Relaxed point defects in SbInO4 (P2/c)

Each is one defect in a periodic cell, named by the atoms that it adds and removes. Nearby atoms may have rearranged, and its site needn't be the most stable one. Unless it was free, the lattice is the bulk crystal's, which may come from another functional.

One interstitial Sb atom (In16O64Sb17, charge +5), loosely relaxed in r2SCAN:
97
Lattice="9.6312 -5.7635 -0.0811 -9.6312 -5.7635 0.0811 0.4492 -5.7635 -10.4493" pbc="T T T"
O -5.441 -12.038 -10.072
O -0.628 -12.047 -10.078
O 4.159 -12.016 -10.149
O -0.666 -6.236 -10.072
O 3.994 -9.255 -9.997
O -5.614 -9.228 -9.994
O -0.827 -9.249 -9.97
O -0.788 -15.004 -9.905
In 2.777 -13.395 -9.188
Sb -4.424 -10.503 -9.18
Sb 0.388 -10.502 -9.175
Sb 5.191 -10.495 -9.159
In -2.044 -7.624 -9.162
In 2.789 -7.608 -9.18
Sb 0.374 -16.3 -9.099
In -1.991 -13.385 -9.088
O 1.601 -9.251 -8.378
O 1.562 -15.002 -8.328
O 6.206 -12.044 -8.26
O -3.266 -9.239 -8.326
O 6.383 -9.233 -8.327
O -3.384 -11.994 -8.172
O 1.418 -12.023 -8.21
O 1.403 -6.282 -8.191
O -5.592 -10.888 -7.535
O -0.727 -10.871 -7.547
O 4.1 -10.928 -7.529
O -0.974 -7.942 -7.37
O 3.895 -7.922 -7.368
O -0.707 -5.152 -7.446
O -5.835 -7.945 -7.28
O -0.997 -13.651 -7.238
Sb 5.075 -6.568 -6.728
Sb 0.288 -12.336 -6.625
In -2.155 -9.598 -6.552
In 2.696 -9.628 -6.618
In 7.473 -9.634 -6.604
Sb -4.523 -6.735 -6.582
Sb 0.276 -6.725 -6.607
In -7.034 -9.605 -6.486
O 1.489 -8.03 -5.824
O -3.392 -8.003 -5.675
O 6.215 -7.876 -5.672
O 1.262 -13.71 -5.59
O 6.096 -11.032 -5.604
O -3.657 -10.891 -5.556
O 1.33 -10.914 -5.568
O 1.356 -5.315 -5.53
O -0.897 -11.957 -5.004
O -0.745 -6.508 -4.877
O -5.727 -6.39 -4.945
O -1.032 -9.283 -4.769
O 4.034 -6.533 -4.834
O -5.984 -9.4 -4.662
O 3.975 -9.304 -4.695
O -1.137 -3.852 -4.704
Sb 0.134 -10.55 -3.956
Sb 5.255 -7.924 -3.984
In 9.158 -7.888 -4.012
In 2.235 -7.644 -3.973
Sb -4.647 -10.496 -3.866
In -2.222 -7.71 -3.91
Sb -4.664 -5.143 -3.896
Sb 0.181 -5.038 -3.926
In -6.992 -7.665 -3.846
O 6.153 -9.457 -3.237
O 1.464 -9.405 -3.15
O 1.183 -3.524 -3.17
O -3.391 -9.345 -3.056
O 1.036 -12.208 -3.032
O 6.01 -6.379 -3.028
O -3.64 -6.455 -2.881
O 1.237 -6.291 -2.825
O 3.897 -7.907 -2.437
O -0.905 -10.888 -2.261
O -5.81 -5.292 -2.282
O -0.981 -5.244 -2.291
O 3.883 -5.145 -2.316
O -5.954 -8.014 -2.07
O -1.089 -7.985 -2.123
O -1.202 -2.112 -2.026
In 2.463 -9.677 -1.325
In -2.31 -3.842 -1.296
In 2.404 -3.83 -1.322
In -2.296 -9.579 -1.24
Sb -4.77 -6.739 -1.204
Sb 0.016 -6.691 -1.229
Sb 4.87 -6.557 -1.246
Sb 0.02 -0.839 -1.2
O 1.365 -7.917 -0.595
O 6.039 -7.93 -0.608
O 1.266 -2.135 -0.533
O -3.526 -7.955 -0.426
O -3.777 -5.143 -0.374
O 1.033 -5.149 -0.354
O 1.06 -10.908 -0.297
O 5.891 -5.114 -0.345

One interstitial Sb atom (In16O64Sb17, charge +3), loosely relaxed in r2SCAN:
97
Lattice="9.6312 -5.7635 -0.0811 -9.6312 -5.7635 0.0811 0.4492 -5.7635 -10.4493" pbc="T T T"
O 4.162 -12.141 -10.205
O -0.595 -12.149 -10.073
O -0.576 -6.378 -10.105
O -5.404 -12.094 -10.008
O -0.857 -9.371 -9.929
O -5.649 -9.287 -9.942
O 4.023 -9.318 -9.937
O -0.908 -15.152 -9.824
Sb 5.204 -10.696 -9.317
Sb 0.443 -16.391 -9.199
In 2.73 -13.445 -9.187
Sb 0.37 -10.625 -9.169
Sb -4.396 -10.505 -9.167
In 2.79 -7.631 -9.198
In -2.017 -13.383 -9.083
In -1.995 -7.669 -9.134
O 1.579 -9.286 -8.44
O 1.523 -15.062 -8.319
O -3.241 -9.252 -8.257
O 6.138 -12.112 -8.219
O -3.396 -11.984 -8.098
O 1.443 -12.038 -8.098
O 6.322 -9.375 -8.127
O 1.477 -6.32 -8.149
O -0.737 -5.354 -7.628
O -5.579 -10.793 -7.515
O -0.668 -10.935 -7.446
O 4.069 -10.744 -7.44
O -0.852 -8.016 -7.358
O -0.978 -13.707 -7.291
O -5.857 -7.916 -7.286
O 4.001 -7.835 -7.302
In 2.173 -9.743 -6.568
Sb 5.101 -9.273 -6.554
Sb 0.266 -12.476 -6.485
Sb -4.534 -12.053 -6.473
In 8.029 -9.749 -6.539
In -2.054 -9.589 -6.507
Sb -4.532 -6.83 -6.475
Sb 0.298 -6.712 -6.543
In -7.01 -9.587 -6.438
O 6.195 -7.831 -5.805
O 1.421 -13.775 -5.671
O 6.132 -10.745 -5.669
O -3.208 -7.918 -5.663
O 1.543 -7.94 -5.733
O 1.225 -5.164 -5.588
O 1.299 -11.113 -5.407
O -3.487 -10.794 -5.433
O 3.877 -9.376 -4.982
O -0.911 -12.081 -4.88
O -0.88 -6.27 -4.932
O 3.956 -6.216 -4.932
O -5.57 -6.349 -4.811
O -0.957 -9.297 -4.709
O -5.823 -9.249 -4.691
O -1.011 -3.518 -4.587
In 2.587 -7.619 -3.944
In 7.407 -7.631 -3.914
Sb 0.197 -4.86 -3.859
Sb 4.994 -10.697 -3.793
Sb 0.124 -10.626 -3.832
Sb -4.669 -10.504 -3.783
In -7.068 -7.667 -3.813
In -2.164 -7.681 -3.843
O 1.475 -9.388 -3.206
O 6.176 -9.32 -3.175
O 1.427 -3.609 -3.101
O -3.416 -9.288 -3.006
O 1.161 -6.386 -2.957
O 5.968 -6.332 -3.022
O 1.143 -12.141 -2.926
O -3.596 -6.379 -2.824
O -0.954 -5.242 -2.255
O 3.848 -5.229 -2.278
O -0.975 -10.994 -2.222
O 3.697 -8.051 -2.237
O -5.803 -5.271 -2.174
O -1.126 -8.019 -2.059
O -1.157 -2.25 -2.075
O -5.948 -8.023 -2.035
Sb 4.876 -6.778 -1.394
In 2.441 -9.641 -1.347
Sb 0.059 -6.721 -1.29
In -2.342 -3.896 -1.289
In 2.459 -3.897 -1.29
Sb 0.058 -0.99 -1.29
In -2.323 -9.641 -1.233
Sb -4.758 -6.779 -1.183
O 1.243 -8.021 -0.522
O 6.067 -8.022 -0.544
O 1.274 -2.252 -0.508
O 1.094 -10.996 -0.359
O 5.92 -5.27 -0.406
O -3.578 -8.051 -0.341
O -3.731 -5.229 -0.304
O 1.073 -5.245 -0.323

One interstitial Sb atom (In16O64Sb17, charge +1), loosely relaxed in r2SCAN:
97
Lattice="9.6312 -5.7635 -0.0811 -9.6312 -5.7635 0.0811 0.4492 -5.7635 -10.4493" pbc="T T T"
O 4.177 -12.074 -10.149
O -0.649 -12.017 -10.144
O -0.653 -6.269 -10.125
O -5.456 -12.076 -9.997
O 4.004 -9.293 -9.972
O -0.811 -15.027 -9.916
O -5.65 -9.284 -9.89
O -0.797 -9.255 -9.871
Sb 0.402 -16.313 -9.151
In 2.801 -13.388 -9.166
In -2.016 -13.339 -9.156
Sb 5.204 -10.574 -9.2
In 2.8 -7.66 -9.168
Sb 0.397 -10.573 -9.134
Sb -4.432 -10.549 -9.102
In -2.015 -7.577 -9.098
O 6.4 -9.256 -8.464
O 1.621 -15.049 -8.363
O 1.599 -9.294 -8.362
O -3.219 -9.265 -8.335
O 1.425 -6.314 -8.256
O 1.425 -12.074 -8.184
O 6.248 -12.019 -8.191
O -3.379 -12.034 -8.129
O -0.704 -10.97 -7.503
O -5.513 -10.936 -7.456
O 4.107 -10.931 -7.541
O -0.677 -5.167 -7.475
O -0.904 -13.708 -7.368
O 3.918 -7.965 -7.39
O -5.718 -7.921 -7.309
O -0.933 -7.949 -7.326
In 7.505 -9.535 -6.752
In -2.135 -9.668 -6.597
In 2.674 -9.633 -6.611
Sb 0.374 -6.727 -6.634
Sb 5.111 -6.691 -6.584
Sb 0.322 -12.469 -6.543
In -6.838 -9.555 -6.531
Sb -4.525 -6.663 -6.507
O 1.546 -7.989 -5.796
O 6.352 -7.964 -5.767
O 1.451 -13.804 -5.7
O -3.31 -7.939 -5.713
O 1.528 -5.212 -5.702
O 1.324 -10.984 -5.568
O 6.042 -10.848 -5.587
O -3.515 -10.956 -5.505
O 3.853 -12.047 -5.011
O -0.796 -12.158 -4.896
O -0.473 -6.408 -4.893
O 3.982 -6.359 -4.935
O -1.008 -9.429 -4.808
O 3.737 -9.218 -4.821
O -5.844 -9.319 -4.654
O -1.12 -3.845 -4.672
In 2.546 -7.658 -3.957
In 7.393 -7.581 -3.984
Sb 0.593 -4.83 -4.044
Sb -4.681 -10.651 -3.877
Sb 0.201 -10.649 -3.926
In -2.245 -8.06 -3.898
Sb -2.239 -5.402 -3.906
Sb 4.557 -10.593 -3.837
In -7.026 -7.659 -3.847
O 1.367 -9.32 -3.15
O -3.36 -3.848 -3.134
O 1.416 -3.455 -3.062
O 1.169 -12.123 -2.951
O -3.474 -9.433 -2.989
O 5.947 -6.398 -2.99
O -4.007 -6.408 -2.911
O 1.299 -6.285 -2.873
O -0.965 -10.956 -2.299
O 3.827 -5.223 -2.317
O -0.888 -5.084 -2.3
O 3.701 -8.042 -2.184
O -1.17 -7.942 -2.089
O -6.008 -5.212 -2.099
O -1.2 -2.201 -2.118
O -6.024 -7.989 -2.008
In 2.357 -9.554 -1.271
Sb 0.044 -6.663 -1.296
Sb 4.83 -6.707 -1.341
In 2.478 -3.87 -1.273
Sb 0.04 -0.927 -1.301
In -2.343 -9.672 -1.203
Sb -4.854 -6.727 -1.167
In -2.351 -3.775 -1.134
O -3.545 -7.95 -0.479
O 1.238 -7.921 -0.492
O 6.057 -7.947 -0.52
O 1.233 -2.201 -0.496
O 5.857 -5.209 -0.381
O 1.033 -10.935 -0.348
O -3.802 -5.168 -0.328
O 1.044 -5.168 -0.344

One interstitial Sb atom (In16O64Sb17, charge +4, atomic moments summing to 0.8 μB), loosely relaxed in r2SCAN:
97
Lattice="9.6312 -5.7635 -0.0811 -9.6312 -5.7635 0.0811 0.4492 -5.7635 -10.4493" pbc="T T T"
O 4.164 -12.14 -10.197
O -0.593 -12.147 -10.074
O -0.575 -6.378 -10.105
O -5.405 -12.094 -10.012
O -0.855 -9.373 -9.928
O -5.651 -9.289 -9.94
O 4.029 -9.321 -9.929
O -0.909 -15.152 -9.82
Sb 5.199 -10.699 -9.31
Sb 0.443 -16.392 -9.199
In 2.725 -13.447 -9.187
Sb 0.373 -10.625 -9.17
Sb -4.399 -10.506 -9.167
In 2.789 -7.629 -9.199
In -2.015 -13.378 -9.088
In -1.99 -7.672 -9.134
O 1.584 -9.287 -8.439
O 1.523 -15.064 -8.316
O -3.243 -9.252 -8.258
O 6.129 -12.111 -8.212
O -3.4 -11.987 -8.098
O 1.443 -12.038 -8.096
O 6.313 -9.383 -8.129
O 1.476 -6.321 -8.147
O -0.738 -5.357 -7.629
O -5.58 -10.797 -7.513
O -0.663 -10.934 -7.446
O 4.067 -10.744 -7.435
O -0.851 -8.016 -7.355
O -0.983 -13.704 -7.292
O -5.855 -7.903 -7.281
O 4.001 -7.844 -7.294
In 2.162 -9.741 -6.565
Sb 5.101 -9.276 -6.554
Sb 0.264 -12.475 -6.485
Sb -4.534 -12.056 -6.474
In 8.04 -9.748 -6.542
In -2.055 -9.59 -6.509
Sb -4.533 -6.822 -6.475
Sb 0.3 -6.712 -6.543
In -7.01 -9.589 -6.437
O 6.195 -7.841 -5.812
O 1.419 -13.775 -5.673
O 6.133 -10.745 -5.674
O -3.212 -7.904 -5.669
O 1.548 -7.936 -5.732
O 1.222 -5.164 -5.587
O 1.301 -11.116 -5.404
O -3.486 -10.798 -5.435
O 3.886 -9.385 -4.982
O -0.911 -12.083 -4.881
O -0.88 -6.27 -4.934
O 3.963 -6.22 -4.932
O -5.561 -6.348 -4.818
O -5.821 -9.25 -4.689
O -0.957 -9.3 -4.712
O -1.016 -3.52 -4.589
In 2.585 -7.614 -3.938
In 7.408 -7.629 -3.913
Sb 0.193 -4.86 -3.859
Sb 4.999 -10.701 -3.801
Sb 0.124 -10.627 -3.831
Sb -4.666 -10.506 -3.783
In -7.074 -7.671 -3.813
In -2.16 -7.684 -3.844
O 1.478 -9.389 -3.21
O 6.17 -9.324 -3.182
O 1.425 -3.611 -3.102
O -3.414 -9.289 -3.009
O 1.159 -6.384 -2.957
O 5.97 -6.332 -3.017
O 1.142 -12.142 -2.926
O -3.597 -6.379 -2.831
O -0.956 -5.241 -2.257
O 3.854 -5.226 -2.273
O -0.974 -10.995 -2.223
O 3.697 -8.045 -2.233
O -5.802 -5.268 -2.191
O -1.127 -8.018 -2.059
O -1.158 -2.251 -2.074
O -5.949 -8.018 -2.035
Sb 4.876 -6.774 -1.39
In 2.44 -9.64 -1.349
Sb 0.058 -6.719 -1.29
In -2.341 -3.895 -1.29
In 2.458 -3.896 -1.289
Sb 0.059 -0.991 -1.29
In -2.322 -9.64 -1.232
Sb -4.758 -6.775 -1.187
O 1.243 -8.019 -0.523
O 6.067 -8.018 -0.544
O 1.275 -2.252 -0.508
O 1.092 -10.996 -0.358
O 5.919 -5.266 -0.389
O -3.578 -8.045 -0.344
O -3.737 -5.225 -0.308
O 1.074 -5.244 -0.323

One interstitial Sb atom (In16O64Sb17, charge +2, atomic moments summing to 0.8 μB), loosely relaxed in r2SCAN:
97
Lattice="9.6312 -5.7635 -0.0811 -9.6312 -5.7635 0.0811 0.4492 -5.7635 -10.4493" pbc="T T T"
O 4.177 -12.073 -10.146
O -0.646 -12.019 -10.143
O -0.652 -6.271 -10.126
O -5.456 -12.076 -10
O 4.003 -9.294 -9.972
O -0.81 -15.029 -9.915
O -5.65 -9.288 -9.889
O -0.798 -9.258 -9.873
Sb 0.403 -16.314 -9.152
In 2.801 -13.39 -9.167
In -2.016 -13.341 -9.156
Sb 5.202 -10.573 -9.197
In 2.8 -7.66 -9.168
Sb -4.433 -10.55 -9.1
Sb 0.398 -10.574 -9.136
In -2.015 -7.579 -9.097
O 6.4 -9.259 -8.461
O 1.622 -15.053 -8.363
O 1.599 -9.295 -8.363
O -3.22 -9.267 -8.336
O 1.425 -6.314 -8.253
O 1.425 -12.073 -8.187
O 6.247 -12.019 -8.191
O -3.38 -12.036 -8.127
O -0.701 -10.969 -7.505
O -5.511 -10.937 -7.454
O 4.113 -10.925 -7.533
O -0.674 -5.165 -7.474
O -0.904 -13.706 -7.365
O 3.919 -7.962 -7.385
O -5.722 -7.917 -7.305
O -0.934 -7.945 -7.322
In 7.509 -9.533 -6.751
In -2.135 -9.671 -6.6
In 2.673 -9.63 -6.609
Sb 0.375 -6.724 -6.635
Sb 5.113 -6.69 -6.583
Sb 0.324 -12.466 -6.547
In -6.836 -9.556 -6.531
Sb -4.525 -6.663 -6.51
O 1.545 -7.984 -5.789
O 6.354 -7.966 -5.764
O 1.452 -13.799 -5.704
O -3.313 -7.937 -5.714
O 1.524 -5.204 -5.691
O 1.327 -10.987 -5.567
O 6.053 -10.861 -5.578
O -3.515 -10.959 -5.501
O 3.864 -12.046 -5.004
O -0.793 -12.157 -4.898
O -0.486 -6.385 -4.894
O 3.984 -6.362 -4.935
O -1.003 -9.433 -4.812
O 3.747 -9.224 -4.815
O -5.846 -9.323 -4.651
O -1.113 -3.851 -4.662
In 2.551 -7.66 -3.952
In 7.393 -7.57 -3.983
Sb 0.585 -4.831 -4.044
Sb -4.683 -10.654 -3.876
Sb 0.204 -10.652 -3.927
In -2.244 -8.08 -3.899
In -7.029 -7.66 -3.852
Sb -2.24 -5.414 -3.904
Sb 4.566 -10.595 -3.84
O 1.369 -9.324 -3.153
O -3.368 -3.853 -3.143
O 1.405 -3.46 -3.069
O 1.168 -12.126 -2.95
O -3.477 -9.437 -2.987
O 5.945 -6.396 -2.986
O -3.994 -6.386 -2.909
O 1.288 -6.284 -2.881
O -0.965 -10.959 -2.302
O 3.824 -5.224 -2.318
O -0.9 -5.097 -2.309
O 3.699 -8.036 -2.179
O -1.167 -7.939 -2.09
O -6.003 -5.203 -2.112
O -1.202 -2.203 -2.12
O -6.024 -7.984 -2.015
In 2.357 -9.556 -1.271
Sb 0.045 -6.664 -1.294
Sb 4.828 -6.703 -1.337
In 2.478 -3.867 -1.276
Sb 0.038 -0.926 -1.302
In -2.343 -9.674 -1.2
Sb -4.855 -6.725 -1.168
In -2.356 -3.772 -1.135
O -3.545 -7.945 -0.483
O 1.242 -7.918 -0.497
O 6.056 -7.945 -0.521
O 1.232 -2.199 -0.501
O 1.039 -5.163 -0.352
O 5.853 -5.206 -0.379
O 1.031 -10.937 -0.35
O -3.805 -5.166 -0.329

One interstitial In atom (In17O64Sb16, charge +3), loosely relaxed in r2SCAN:
97
Lattice="9.6312 -5.7635 -0.0811 -9.6312 -5.7635 0.0811 0.4492 -5.7635 -10.4493" pbc="T T T"
O -0.628 -12.053 -10.086
O -5.454 -12.048 -10.067
O 4.148 -12.026 -10.134
O -0.666 -6.234 -10.079
O -0.826 -9.259 -9.975
O 3.97 -9.265 -9.988
O -5.63 -9.248 -9.951
O -0.804 -15.015 -9.929
In 2.783 -13.399 -9.173
Sb -4.43 -10.526 -9.162
Sb 0.391 -10.512 -9.178
Sb 5.177 -10.511 -9.169
In -2.055 -7.622 -9.167
In 2.784 -7.614 -9.173
Sb 0.368 -16.291 -9.104
In -2.008 -13.385 -9.098
O 1.598 -9.266 -8.359
O 6.395 -9.259 -8.372
O 1.568 -15.013 -8.315
O 6.196 -12.053 -8.259
O -3.26 -9.25 -8.336
O -3.396 -11.997 -8.184
O 1.421 -12.024 -8.213
O 1.393 -6.285 -8.196
O -0.734 -10.879 -7.553
O -5.576 -10.891 -7.512
O 4.088 -10.927 -7.538
O -0.721 -5.157 -7.457
O -0.963 -7.953 -7.384
O 3.878 -7.902 -7.374
O -0.926 -13.678 -7.297
O -5.835 -7.936 -7.265
Sb 5.095 -6.584 -6.686
Sb 0.291 -12.336 -6.627
In -2.166 -9.599 -6.553
In 2.728 -9.599 -6.579
In 7.452 -9.609 -6.608
Sb -4.528 -6.711 -6.568
Sb 0.276 -6.73 -6.6
In -7.01 -9.615 -6.473
O 6.319 -7.865 -5.859
O 1.488 -8.008 -5.783
O -3.381 -7.986 -5.701
O 1.284 -13.698 -5.587
O 6.085 -11.018 -5.612
O 1.317 -10.903 -5.583
O -3.616 -10.872 -5.548
O 1.336 -5.299 -5.548
O -0.882 -11.973 -4.996
O -0.786 -6.501 -4.9
O -5.727 -6.376 -4.944
O 4.068 -6.445 -4.863
O -1.055 -9.291 -4.762
O -5.959 -9.374 -4.664
O 3.929 -9.319 -4.718
O -1.105 -3.854 -4.723
Sb 0.147 -10.531 -3.962
In 5.534 -7.904 -3.97
In 9.211 -7.909 -4.011
In 2.442 -7.663 -3.974
Sb -4.66 -10.534 -3.855
In -2.256 -7.706 -3.909
Sb -4.693 -5.079 -3.889
Sb 0.182 -5.073 -3.929
In -6.956 -7.663 -3.845
O 1.447 -9.373 -3.153
O 1.191 -3.553 -3.179
O -3.457 -9.292 -3.055
O -3.409 -3.852 -3.095
O 1.047 -12.208 -3.035
O -3.723 -6.5 -2.914
O 1.215 -6.374 -2.873
O 6.003 -6.208 -2.901
O -0.896 -10.872 -2.269
O 3.833 -7.934 -2.31
O -5.848 -5.298 -2.269
O -0.965 -5.254 -2.286
O 3.801 -5.137 -2.314
O -1.133 -7.985 -2.115
O -5.999 -8.006 -2.037
O -1.197 -2.1 -2.038
In -2.347 -9.599 -1.263
In 2.499 -9.611 -1.344
Sb 4.828 -6.57 -1.273
In -2.332 -3.843 -1.292
In 2.391 -3.833 -1.319
Sb -4.789 -6.73 -1.215
Sb 0.014 -6.71 -1.248
Sb 0.024 -0.819 -1.208
O 6.044 -7.914 -0.602
O 1.321 -7.935 -0.55
O 1.242 -2.136 -0.523
O -3.55 -7.952 -0.431
O -3.792 -5.155 -0.361
O 1.03 -5.163 -0.36
O 1.065 -10.889 -0.305
O 5.852 -5.116 -0.344

One interstitial In atom (In17O64Sb16, charge +1), loosely relaxed in r2SCAN:
97
Lattice="9.6312 -5.7635 -0.0811 -9.6312 -5.7635 0.0811 0.4492 -5.7635 -10.4493" pbc="T T T"
O 4.208 -12.098 -10.15
O -5.428 -12.121 -10.059
O -0.612 -12.111 -10.06
O -0.583 -6.326 -10.095
O -0.784 -15.112 -9.966
O 4.003 -9.334 -9.977
O -5.617 -9.343 -9.897
O -0.859 -9.326 -9.913
In -2.02 -13.532 -9.246
In 2.862 -13.455 -9.187
Sb 0.39 -10.566 -9.162
Sb 5.207 -10.599 -9.179
In 2.753 -7.674 -9.215
In -2.041 -7.609 -9.188
Sb 0.438 -16.35 -9.14
Sb -4.425 -10.62 -9.108
O 6.442 -9.333 -8.361
O 1.583 -15.027 -8.301
O -3.185 -9.368 -8.302
O 1.574 -9.307 -8.339
O 1.514 -12.058 -8.225
O 6.212 -12.093 -8.182
O 1.446 -6.301 -8.159
O -3.48 -12.196 -8.123
O -5.633 -10.996 -7.508
O 4.071 -10.941 -7.538
O -0.675 -5.132 -7.488
O -0.615 -10.869 -7.385
O 3.816 -8.086 -7.44
O -0.901 -7.845 -7.401
O -0.916 -13.603 -7.301
O -5.743 -7.955 -7.261
In 7.501 -9.713 -6.575
Sb 0.623 -12.505 -6.547
In -2.13 -12.051 -6.498
In 2.644 -9.642 -6.542
In -2.13 -9.244 -6.494
Sb 4.75 -6.744 -6.526
Sb -4.578 -6.637 -6.467
Sb 0.318 -6.635 -6.525
In -6.901 -9.644 -6.448
O 6.289 -7.842 -5.772
O 1.485 -7.953 -5.733
O -3.641 -10.869 -5.605
O 6.047 -10.899 -5.583
O -8.072 -8.085 -5.554
O -3.362 -7.849 -5.587
O 1.377 -10.996 -5.481
O 1.302 -5.179 -5.533
O -0.781 -12.193 -4.87
O -0.841 -6.329 -4.89
O 3.792 -9.259 -4.773
O -5.707 -6.299 -4.833
O 3.859 -6.294 -4.849
O -1.068 -9.362 -4.689
O -5.834 -9.307 -4.65
O -1.068 -3.567 -4.712
Sb 0.165 -10.62 -3.883
Sb 4.933 -10.587 -3.932
In 2.507 -7.691 -3.885
Sb 0.165 -4.834 -3.893
Sb -4.649 -10.566 -3.828
In 7.389 -7.769 -3.827
In -7.016 -7.673 -3.776
In -2.22 -7.608 -3.802
O 6.159 -9.351 -3.108
O -3.396 -9.329 -3.079
O 1.359 -9.344 -3.094
O 1.371 -3.571 -3.093
O 5.984 -6.349 -3.013
O 1.167 -12.123 -2.934
O -3.676 -6.326 -2.896
O 1.164 -6.335 -2.922
O -0.969 -11.018 -2.273
O -0.987 -5.242 -2.272
O 3.881 -5.196 -2.283
O -5.806 -5.219 -2.218
O -1.141 -8.002 -2.055
O 3.649 -7.983 -2.132
O -5.958 -8.016 -2.025
O -1.14 -2.265 -2.021
In -2.343 -9.697 -1.296
In 2.462 -9.642 -1.31
Sb -4.773 -6.717 -1.258
Sb 0.06 -6.712 -1.28
Sb 4.863 -6.713 -1.343
In 2.463 -3.909 -1.311
Sb 0.064 -0.954 -1.286
In -2.363 -3.935 -1.246
O 6.062 -8.005 -0.567
O -3.572 -8.032 -0.521
O 1.273 -7.983 -0.492
O 1.251 -2.252 -0.519
O 1.096 -10.984 -0.324
O -3.739 -5.257 -0.269
O 1.044 -5.198 -0.338
O 5.912 -5.244 -0.35

One interstitial In atom (In17O64Sb16, charge +2, atomic moments summing to 0.9 μB), loosely relaxed in r2SCAN:
97
Lattice="9.6312 -5.7635 -0.0811 -9.6312 -5.7635 0.0811 0.4492 -5.7635 -10.4493" pbc="T T T"
O -5.424 -12.123 -10.052
O -0.609 -12.112 -10.055
O 4.209 -12.098 -10.149
O -0.582 -6.326 -10.098
O -0.784 -15.113 -9.965
O 4.004 -9.335 -9.975
O -5.616 -9.346 -9.892
O -0.86 -9.331 -9.908
In -2.016 -13.535 -9.248
In 2.863 -13.454 -9.187
Sb 0.391 -10.568 -9.163
Sb 5.209 -10.6 -9.178
In 2.753 -7.676 -9.214
In -2.038 -7.606 -9.19
Sb 0.44 -16.353 -9.143
Sb -4.424 -10.622 -9.108
O 6.446 -9.332 -8.358
O 1.583 -15.028 -8.303
O -3.184 -9.375 -8.298
O 1.573 -9.313 -8.336
O 1.507 -12.06 -8.214
O 6.213 -12.092 -8.18
O 1.447 -6.301 -8.159
O -3.481 -12.198 -8.113
O -5.63 -10.996 -7.505
O 4.073 -10.938 -7.538
O -0.673 -5.133 -7.491
O -0.615 -10.874 -7.379
O 3.822 -8.078 -7.435
O -0.898 -7.846 -7.403
O -0.908 -13.595 -7.295
O -5.745 -7.952 -7.259
In 7.502 -9.724 -6.576
Sb 0.618 -12.497 -6.543
In -2.13 -12.05 -6.497
In -6.906 -9.641 -6.45
In 2.648 -9.639 -6.539
In -2.129 -9.235 -6.495
Sb 4.753 -6.736 -6.529
Sb -4.579 -6.635 -6.466
Sb 0.319 -6.634 -6.525
O 6.28 -7.832 -5.777
O 1.486 -7.951 -5.733
O 1.552 -13.841 -5.64
O -3.643 -10.875 -5.612
O 6.045 -10.899 -5.581
O -3.363 -7.848 -5.587
O 1.372 -10.996 -5.485
O 1.3 -5.176 -5.533
O -0.779 -12.195 -4.879
O -0.84 -6.328 -4.891
O 3.866 -6.297 -4.858
O 3.791 -9.262 -4.77
O -5.706 -6.3 -4.832
O -1.071 -9.372 -4.693
O -5.833 -9.314 -4.654
O -1.073 -3.567 -4.714
Sb 0.166 -10.622 -3.883
Sb 4.932 -10.588 -3.929
In 2.507 -7.691 -3.885
Sb 0.164 -4.836 -3.893
Sb -4.65 -10.57 -3.829
In 7.387 -7.772 -3.826
In -7.014 -7.675 -3.777
In -2.222 -7.606 -3.8
O 6.157 -9.351 -3.108
O -3.397 -9.333 -3.084
O 1.358 -9.347 -3.099
O 1.369 -3.572 -3.097
O 5.981 -6.35 -3.018
O 1.165 -12.124 -2.94
O -3.677 -6.326 -2.893
O 1.164 -6.334 -2.923
O -0.97 -11.02 -2.28
O -0.986 -5.24 -2.271
O 3.88 -5.198 -2.287
O -5.805 -5.218 -2.214
O -1.14 -7.999 -2.055
O 3.648 -7.98 -2.131
O -5.958 -8.014 -2.024
O -1.142 -2.263 -2.021
In -2.342 -9.697 -1.298
In 2.462 -9.64 -1.31
Sb -4.774 -6.716 -1.256
Sb 0.062 -6.711 -1.281
Sb 4.861 -6.712 -1.343
In 2.463 -3.908 -1.312
Sb 0.065 -0.953 -1.288
In -2.365 -3.934 -1.244
O 6.061 -8.002 -0.567
O -3.57 -8.029 -0.521
O 1.273 -7.98 -0.491
O 1.25 -2.251 -0.52
O 5.91 -5.242 -0.351
O 1.096 -10.983 -0.328
O -3.738 -5.258 -0.262
O 1.043 -5.198 -0.335
